Relaxed structures from a DFT study of interstitial O in amorphous In-Ga-Zn oxide (In:Ga:Zn = 2:1:1)

They can include metastable forms and reference structures, such as a clean host or a free molecule. Learned potentials proposed many of the starting structures, and made any amorphous part.

A periodic cell (Ga18In36O100Zn18, charge -2), relaxed in HSE06:
172
Lattice="13.0742 0 0 0 13.0742 0 0 0 13.0742" pbc="T T T"
Zn 1.494 5.071 0.091
Zn 12.962 10.429 0.113
O 8.312 1.225 0.201
O 0.951 3.109 0.167
O 8.345 6.165 0.18
In 3.421 9.283 0.163
O 0.074 6.334 0.516
O 9.34 9.912 0.524
O 2.985 0.458 0.566
In 6.351 1.724 0.615
O 11.096 1.835 0.632
Zn 7.416 4.518 0.582
O 5.55 7.725 0.55
Zn 2.791 2.481 0.784
Ga 10.662 8.71 0.769
O 2.724 7.5 0.966
Zn 1.758 12.121 1.01
O 12.874 12.344 0.974
O 2.945 4.473 1.278
In 4.268 6.146 1.283
O 6.885 11.039 1.473
O 12.198 9.392 1.57
In 12.573 2.922 1.697
O 10.239 12.529 1.683
O 5.917 5.087 1.837
Ga 11.914 6.276 1.836
O 7.598 3.123 1.913
O 11.317 4.565 1.908
O 4.081 10.284 1.862
In 9.27 1.341 2.018
Zn 8.569 6.924 1.954
In 5.89 9.222 2.017
Zn 8.784 11.203 1.957
O 10.459 7.39 2.081
O 5.458 1.129 2.33
Zn 1.828 7.209 2.675
In 3.652 0.318 2.83
O 2.449 2.026 2.752
O 7.524 8.297 2.844
O 2.249 11.893 2.91
In 11.896 12.491 2.87
Ga 6.812 4.383 3.249
O 12.666 1.363 3.264
In 2.779 4.079 3.317
Zn 10.063 4.335 3.347
O 1.623 8.988 3.333
O 8.144 0.185 3.423
O 0.643 3.869 3.362
O 8.457 5.427 3.362
O 12.999 6.725 3.351
O 3.323 6.069 3.465
Ga 3.233 9.855 3.463
O 9.986 2.451 3.584
In 12.653 9.072 3.611
O 9.23 10.565 3.748
O 4.692 8.673 3.814
O 12.899 11.188 4.05
In 6.528 1.204 4.145
Ga 1.142 2.013 4.338
Ga 8.078 9.281 4.27
Ga 12.958 5.153 4.485
O 6.452 3.205 4.619
O 4.709 0.218 4.723
O 6.239 5.873 4.755
Ga 1.529 11.802 4.751
O 11.212 4.817 4.889
Ga 8.011 6.272 4.98
O 10.828 12.772 5.035
O 1.868 0.495 5.143
In 11.19 1.752 5.064
O 2.757 3.007 5.125
In 4.417 7.008 5.061
O 3.13 10.797 5.086
In 8.768 12.106 5.11
O 8.702 7.911 5.318
O 6.973 10.326 5.406
O 11.694 9.133 5.455
Zn 5.601 11.849 5.633
O 12.98 2.509 5.739
O 1.071 5.378 5.818
O 7.143 0.118 5.995
Zn 3.564 1.292 5.967
O 2.67 7.962 6.001
In 11.74 11.171 6.153
O 8.355 5.079 6.328
Zn 2.676 4.403 6.441
In 6.178 4.163 6.494
O 0.687 11.381 6.456
O 4.316 5.411 6.565
In 10.317 4.483 6.711
O 9.61 10.741 6.663
O 10.146 2.337 6.791
Zn 1.312 7.022 6.762
In 10.12 8.566 6.766
In 3.418 9.666 6.815
O 5.118 8.192 7.049
O 4.957 2.397 7.086
In 6.65 9.547 7.348
O 5.081 11.087 7.338
O 10.403 6.517 7.408
Zn 6.523 1.133 7.568
In 0.139 2.845 7.763
O 3.168 0.366 7.895
O 7.653 2.713 8.023
O 8.29 8.295 8.044
In 1.337 12.38 8.098
O 2.108 3.579 8.152
O 11.729 4.24 8.203
O 6.566 5.365 8.241
Zn 8.399 6.259 8.176
In 4.909 6.541 8.349
O 0.441 6.601 8.345
Ga 9.275 1.833 8.358
O 11.444 8.687 8.436
O 0.164 0.974 8.451
O 2.748 10.63 8.484
Zn 9.479 11.578 8.452
O 11.401 11.822 8.473
Ga 11.745 6.864 8.631
Ga 4.245 12.081 8.749
O 8.553 0.15 8.767
In 3.761 2.276 8.878
O 5.576 0.34 9.161
O 3.127 6.241 9.256
O 6.623 9.897 9.422
In 1.374 5.143 9.485
O 10.584 2.12 9.701
O 8.931 5.159 9.701
In 7.216 3.906 9.766
Ga 8.225 9.026 9.805
In 11.964 10.122 9.829
O 0.518 11.583 9.846
In 11.928 0.261 9.888
O 5.054 3.566 9.923
O 9.566 10.266 9.962
Ga 11.368 4.006 10.061
O 0.146 3.598 10.186
O 11.612 6.07 10.306
O 5.334 7.34 10.358
In 7.186 0.226 10.488
O 3.636 11.85 10.517
Zn 5.212 9.334 10.633
In 2.004 10.342 10.59
O 2.792 1.879 10.701
O 0.397 8.88 10.681
O 7.822 2.159 10.799
Ga 3.382 6.854 10.985
O 8.222 7.699 11.021
O 3.264 8.71 11.167
Zn 0.989 2.317 11.398
O 1.6 6.04 11.395
In 9.681 6.123 11.505
O 10.422 0.054 11.617
O 12.955 0.794 11.594
O 7.707 11.629 11.589
Ga 4.896 4.024 11.685
O 10.435 4.047 11.679
In 12.885 7.222 11.714
In 3.799 0.428 11.757
O 6.676 4.679 11.812
O 11.653 10.691 11.834
In 9.645 2.108 11.857
In 9.658 11.132 11.948
In 6.585 6.862 12.022
O 4.174 5.644 12.172
O 5.782 0.11 12.33
O 10.929 7.652 12.357
O 5.2 10.162 12.352
O 4.656 2.625 12.827
O 1.805 10.6 12.795
Ga 11.802 0.28 12.927
Ga 6.362 11.451 12.852

A periodic cell (Ga18In36O99Zn18), relaxed in r2SCAN:
171
Lattice="13.0742 0 0 0 13.0742 0 0 0 13.0742" pbc="T T T"
O 0.924 3.086 0.115
Zn 1.527 5.054 0.077
O 8.409 6.066 0.184
In 3.331 9.258 0.191
In 6.173 1.768 0.515
Zn 7.596 4.368 0.507
O 0.102 6.297 0.54
O 9.306 9.828 0.528
O 3.013 0.415 0.582
O 10.997 1.761 0.657
O 8.134 2.468 0.742
O 5.763 7.436 0.748
Zn 2.701 2.413 0.756
Ga 10.674 8.678 0.819
O 2.819 7.396 0.945
Zn 1.703 12.127 1.047
O 12.861 12.387 0.967
O 2.965 4.376 1.255
In 4.359 5.968 1.27
O 12.218 9.424 1.519
O 6.858 11.017 1.522
In 12.548 2.87 1.641
O 10.188 12.456 1.591
O 6.01 4.53 1.742
O 4.09 10.278 1.843
O 11.288 4.521 1.887
Ga 11.948 6.217 1.867
Zn 8.586 6.918 1.918
In 5.874 9.146 2.022
Zn 8.749 11.12 1.952
In 9.369 1.279 2.059
O 10.497 7.354 2.125
O 5.448 1.35 2.35
Zn 1.899 7.156 2.645
O 2.37 1.952 2.742
In 3.683 0.309 2.779
O 7.592 8.309 2.815
In 11.884 12.426 2.828
O 2.259 11.874 2.927
O 12.572 1.352 3.257
O 0.638 3.849 3.328
In 2.783 4.009 3.308
O 8.415 5.393 3.317
O 1.662 8.952 3.26
O 8.093 0.188 3.35
Zn 10.064 4.355 3.35
Ga 6.614 4.655 3.435
O 3.45 5.991 3.415
O 13.067 6.686 3.355
Ga 3.237 9.882 3.453
In 12.686 9.009 3.582
O 9.808 2.493 3.651
O 9.29 10.568 3.734
O 4.694 8.698 3.832
O 12.9 11.146 4.04
In 6.527 1.256 4.177
Ga 1.102 1.981 4.318
Ga 8.118 9.286 4.251
Ga 12.987 5.106 4.506
O 6.475 3.283 4.641
O 6.265 6.084 4.592
O 4.71 0.204 4.673
Ga 1.528 11.786 4.759
O 11.203 4.88 4.872
In 11.154 1.755 5.031
Ga 8.069 6.301 4.97
O 10.802 12.764 4.963
O 2.766 2.963 5.126
In 4.401 7.031 5.077
O 3.146 10.801 5.099
In 8.738 12.098 5.088
O 1.802 0.482 5.201
O 8.735 7.931 5.325
O 11.706 9.08 5.436
O 7.008 10.353 5.375
Zn 5.563 11.813 5.577
O 12.94 2.575 5.675
O 1.11 5.319 5.85
Zn 3.549 1.247 5.947
O 7.135 0.134 5.972
O 2.644 7.938 5.971
In 11.743 11.138 6.063
O 8.316 5.079 6.31
Zn 2.778 4.386 6.427
O 4.445 5.359 6.546
O 0.686 11.305 6.455
In 6.272 4.028 6.658
In 10.309 4.505 6.697
O 9.627 10.743 6.659
O 10.095 2.349 6.754
Zn 1.312 6.988 6.77
In 10.142 8.579 6.791
In 3.408 9.641 6.819
O 5.121 8.168 7.033
O 4.975 2.304 7.069
In 6.662 9.54 7.328
O 5.105 11.076 7.312
O 10.386 6.534 7.45
Zn 6.504 1.022 7.601
In 0.179 2.893 7.698
O 3.196 0.308 7.878
O 7.599 2.68 8.072
O 2.155 3.577 8.128
O 8.301 8.296 8.056
In 1.331 12.389 8.054
O 11.74 4.264 8.163
O 0.142 0.992 8.343
Ga 9.258 1.822 8.306
O 6.637 5.358 8.342
Zn 8.437 6.26 8.258
In 4.951 6.516 8.361
O 0.468 6.655 8.384
Zn 9.445 11.566 8.437
O 11.485 8.735 8.479
O 2.768 10.62 8.502
O 11.346 11.873 8.508
Ga 11.762 6.902 8.642
O 8.507 0.145 8.733
Ga 4.267 12.021 8.758
In 3.735 2.211 8.862
O 5.571 0.306 9.212
O 3.141 6.233 9.24
O 6.595 9.874 9.428
In 1.385 5.125 9.476
O 10.501 2.152 9.687
O 9.031 5.049 9.706
In 11.873 0.362 9.784
In 7.249 3.854 9.848
Ga 8.205 9.018 9.819
O 0.536 11.624 9.835
O 5.039 3.531 9.859
In 11.921 10.229 9.877
Ga 11.343 4.029 10.014
O 9.564 10.261 9.99
O 0.131 3.572 10.132
O 11.634 6.087 10.306
O 5.319 7.328 10.398
In 7.223 0.155 10.502
O 2.66 1.725 10.624
Zn 5.178 9.336 10.637
In 2.012 10.381 10.599
O 3.768 11.74 10.573
O 7.722 2.098 11.05
Ga 3.384 6.852 10.977
O 8.237 7.635 10.983
O 0.244 9.092 11.042
O 3.216 8.709 11.161
Zn 0.908 2.264 11.364
O 1.593 6.052 11.386
In 9.735 6.123 11.514
O 12.655 0.903 11.568
Ga 4.847 4.013 11.604
O 7.588 11.497 11.582
In 3.793 0.404 11.734
O 10.54 4.082 11.717
In 12.887 7.203 11.746
O 9.991 0.139 11.784
O 6.642 4.641 11.808
In 9.662 2.222 11.932
O 11.628 11.165 11.877
In 6.611 6.821 12.025
In 9.557 11.098 11.982
O 4.136 5.6 12.161
O 5.795 0.055 12.423
O 10.93 7.697 12.355
O 5.265 9.912 12.468
O 4.503 2.549 12.651
O 1.824 10.661 12.8
Ga 11.613 0.061 12.858
Ga 6.291 11.348 12.897
Zn 12.967 10.355 13.04
